Relaxed structures: Pm-3m CoGa(110) on Fm-3m BaTe(100)

9 cells of CoGa(110) on 4 of BaTe(100), with [1-11] along [011]; the film is strained by +1.1% and −4.7% in the plane and +1.6% along its normal. The learned potential PET-MAD placed the film on the substrate, for up to three pairs of terminations. DFT then relaxed up to 6 Å on each side of the interface, with the rest of the substrate held and the rest of the film rigid, and the same atoms of each slab alone.

The interface (24 Ba, 54 Co, 54 Ga and 24 Te atoms), relaxed in r2SCAN+rVV10:
156
Lattice="4.9642 0 0 0 19.8569 0 0 0 44.8" pbc="T T F"
Te 0.005 0.005 6.991
Te 0.005 4.969 6.991
Te 0.005 9.933 6.991
Te 0.005 14.898 6.991
Ba 2.488 2.485 7.07
Ba 2.488 7.449 7.07
Ba 2.488 12.414 7.07
Ba 2.488 17.378 7.07
Ba 0.006 0.006 10.471
Te 2.486 2.489 10.492
Ba 0.006 4.97 10.471
Te 2.486 7.453 10.492
Ba 0.006 9.934 10.471
Te 2.486 12.417 10.492
Ba 0.006 14.898 10.471
Te 2.486 17.381 10.492
Te 0 0 13.993
Ba 2.482 2.482 13.993
Te 0 4.964 13.993
Ba 2.482 7.446 13.993
Te 0 9.928 13.993
Ba 2.482 12.411 13.993
Te 0 14.893 13.993
Ba 2.482 17.375 13.993
Ba 0 0 17.503
Te 2.482 2.482 17.503
Ba 0 4.964 17.503
Te 2.482 7.446 17.503
Ba 0 9.928 17.503
Te 2.482 12.411 17.503
Ba 0 14.893 17.503
Te 2.482 17.375 17.503
Ba 2.478 7.437 20.849
Te 4.936 4.926 20.932
Te 0.02 9.949 20.932
Ba 2.44 2.5 21.049
Ba 2.516 12.374 21.048
Te 0.018 14.903 21.081
Ba 2.478 17.366 21.082
Te 4.938 19.828 21.08
Te 2.472 7.427 24.111
Ba 4.835 5.098 24.419
Ba 0.109 9.755 24.417
Ba 4.815 0.211 24.619
Te 2.272 2.659 24.633
Te 2.675 12.193 24.633
Ba 0.133 14.64 24.618
Te 2.475 17.353 25.089
Ga 2.477 7.422 27.034
Co 1.666 3.019 27.334
Co 3.286 11.825 27.334
Ga 2.474 0.786 27.389
Ga 4.162 3.019 27.353
Ga 0.789 11.825 27.353
Ga 2.477 14.057 27.387
Ga 0.913 5.271 27.482
Ga 4.041 9.573 27.482
Ga 4.186 16.221 27.476
Co 1.688 16.293 27.471
Co 3.264 18.408 27.471
Ga 0.765 18.48 27.475
Co 4.946 0.801 27.631
Co 3.389 5.261 27.619
Co 4.959 7.421 27.621
Co 1.565 9.584 27.619
Co 0.006 14.043 27.631
Ga 0.864 1.924 29.48
Co 3.316 1.917 29.535
Co 0.024 4.101 29.542
Ga 2.487 4.104 29.468
Ga 2.465 10.74 29.468
Co 4.928 10.742 29.542
Co 1.635 12.927 29.535
Ga 4.088 12.92 29.48
Ga 0.848 15.153 29.517
Ga 2.476 17.35 29.503
Ga 4.103 19.548 29.517
Co 1.679 6.324 29.595
Ga 4.145 6.331 29.553
Ga 0.807 8.513 29.552
Co 3.273 8.52 29.595
Co 3.302 15.15 29.578
Co 4.958 17.35 29.566
Co 1.649 19.551 29.578
Ga 4.14 3.007 31.545
Ga 0.812 11.836 31.545
Co 0.003 0.805 31.553
Ga 2.486 0.81 31.553
Co 1.657 3.012 31.555
Ga 0.83 5.213 31.551
Co 3.314 5.206 31.566
Ga 2.476 7.422 31.579
Co 4.958 7.422 31.593
Co 1.639 9.638 31.566
Ga 4.122 9.63 31.551
Co 3.295 11.832 31.555
Ga 2.466 14.034 31.553
Co 4.949 14.038 31.553
Co 1.645 16.249 31.568
Ga 4.129 16.245 31.565
Ga 0.823 18.455 31.565
Co 3.307 18.452 31.568
Ga 0.822 1.906 33.604
Co 3.303 1.906 33.577
Ga 2.476 4.112 33.604
Co 4.958 4.112 33.577
Co 1.649 6.319 33.577
Ga 4.131 6.319 33.604
Ga 0.822 8.525 33.604
Co 3.303 8.525 33.577
Ga 2.476 10.731 33.604
Co 4.958 10.731 33.577
Co 1.649 12.938 33.577
Ga 4.131 12.938 33.604
Ga 0.822 15.144 33.604
Co 3.303 15.144 33.577
Ga 2.476 17.35 33.604
Co 4.958 17.35 33.577
Co 1.649 19.557 33.577
Ga 4.131 19.557 33.604
Ga 2.476 0.803 35.618
Co 4.957 0.802 35.588
Co 1.648 3.009 35.588
Ga 4.131 3.01 35.618
Ga 0.821 5.216 35.618
Co 3.303 5.215 35.588
Ga 2.476 7.422 35.618
Co 4.957 7.421 35.588
Co 1.648 9.627 35.588
Ga 4.131 9.629 35.618
Ga 0.821 11.835 35.618
Co 3.303 11.834 35.588
Ga 2.476 14.041 35.618
Co 4.957 14.04 35.588
Co 1.648 16.247 35.588
Ga 4.131 16.247 35.618
Ga 0.821 18.454 35.618
Co 3.303 18.453 35.588
Co 3.306 1.906 37.528
Co 4.961 4.112 37.528
Co 1.651 6.319 37.528
Co 3.306 8.525 37.528
Co 4.961 10.731 37.528
Co 1.651 12.938 37.528
Co 3.306 15.144 37.528
Co 4.961 17.35 37.528
Co 1.651 19.557 37.528
Ga 0.823 1.907 37.855
Ga 2.477 4.113 37.855
Ga 4.132 6.319 37.855
Ga 0.823 8.526 37.855
Ga 2.477 10.732 37.855
Ga 4.132 12.938 37.855
Ga 0.823 15.145 37.855
Ga 2.477 17.351 37.855
Ga 4.132 19.557 37.855

The strained slab of Pm-3m CoGa(110) alone (54 Co and 54 Ga atoms), relaxed in r2SCAN+rVV10:
108
Lattice="4.9642 0 0 0 19.8569 0 0 0 24" pbc="T T F"
Ga 2.482 0.807 6.729
Ga 4.134 3.014 6.732
Ga 0.825 5.219 6.731
Ga 2.482 7.425 6.724
Ga 4.136 9.632 6.731
Ga 0.826 11.837 6.731
Ga 2.481 14.045 6.731
Ga 4.134 16.251 6.731
Ga 0.824 18.458 6.731
Co 0 0.807 7.057
Co 1.653 3.012 7.058
Co 3.306 5.22 7.058
Co 0 7.424 7.056
Co 1.655 9.629 7.057
Co 3.308 11.837 7.056
Co 0 14.043 7.057
Co 1.653 16.25 7.058
Co 3.307 18.456 7.058
Ga 0.824 1.909 8.968
Co 3.305 1.908 8.996
Ga 2.478 4.115 8.968
Co 4.959 4.115 8.995
Co 1.65 6.32 8.997
Ga 4.133 6.322 8.967
Ga 0.824 8.528 8.967
Co 3.305 8.527 8.996
Ga 2.478 10.734 8.967
Co 4.96 10.733 8.997
Co 1.651 12.94 8.995
Ga 4.133 12.94 8.967
Ga 0.823 15.147 8.968
Co 3.305 15.146 8.996
Ga 2.478 17.353 8.968
Co 4.96 17.352 8.996
Co 1.651 19.559 8.995
Ga 4.134 19.56 8.967
Ga 2.478 0.806 10.978
Co 4.96 0.806 11.008
Co 1.651 3.012 11.008
Ga 4.133 3.012 10.978
Ga 0.823 5.218 10.979
Co 3.305 5.219 11.008
Ga 2.478 7.425 10.978
Co 4.96 7.425 11.008
Co 1.65 9.631 11.008
Ga 4.133 9.631 10.979
Ga 0.824 11.838 10.978
Co 3.306 11.837 11.008
Ga 2.479 14.044 10.978
Co 4.96 14.044 11.008
Co 1.65 16.25 11.008
Ga 4.133 16.25 10.979
Ga 0.824 18.456 10.978
Co 3.305 18.456 11.008
Ga 0.824 1.909 13.025
Co 3.306 1.909 12.998
Ga 2.479 4.115 13.025
Co 4.961 4.115 12.998
Co 1.651 6.321 12.998
Ga 4.134 6.321 13.025
Ga 0.824 8.528 13.025
Co 3.306 8.528 12.998
Ga 2.479 10.734 13.025
Co 4.961 10.734 12.998
Co 1.651 12.94 12.998
Ga 4.134 12.94 13.025
Ga 0.824 15.147 13.025
Co 3.306 15.147 12.998
Ga 2.479 17.353 13.025
Co 4.961 17.353 12.998
Co 1.651 19.559 12.998
Ga 4.134 19.559 13.025
Ga 2.479 0.806 15.039
Co 4.96 0.805 15.009
Co 1.651 3.011 15.009
Ga 4.134 3.012 15.039
Ga 0.824 5.218 15.039
Co 3.305 5.217 15.009
Ga 2.479 7.425 15.039
Co 4.96 7.424 15.009
Co 1.651 9.63 15.009
Ga 4.134 9.631 15.039
Ga 0.824 11.837 15.039
Co 3.305 11.836 15.009
Ga 2.479 14.044 15.039
Co 4.96 14.043 15.009
Co 1.651 16.249 15.009
Ga 4.134 16.25 15.039
Ga 0.824 18.456 15.039
Co 3.305 18.455 15.009
Co 3.309 1.909 16.948
Co 4.963 4.115 16.948
Co 1.654 6.321 16.948
Co 3.309 8.528 16.948
Co 4.963 10.734 16.948
Co 1.654 12.94 16.948
Co 3.309 15.147 16.948
Co 4.963 17.353 16.948
Co 1.654 19.559 16.948
Ga 0.825 1.909 17.276
Ga 2.48 4.115 17.276
Ga 4.135 6.322 17.276
Ga 0.825 8.528 17.276
Ga 2.48 10.735 17.276
Ga 4.135 12.941 17.276
Ga 0.825 15.147 17.276
Ga 2.48 17.354 17.276
Ga 4.135 19.56 17.276
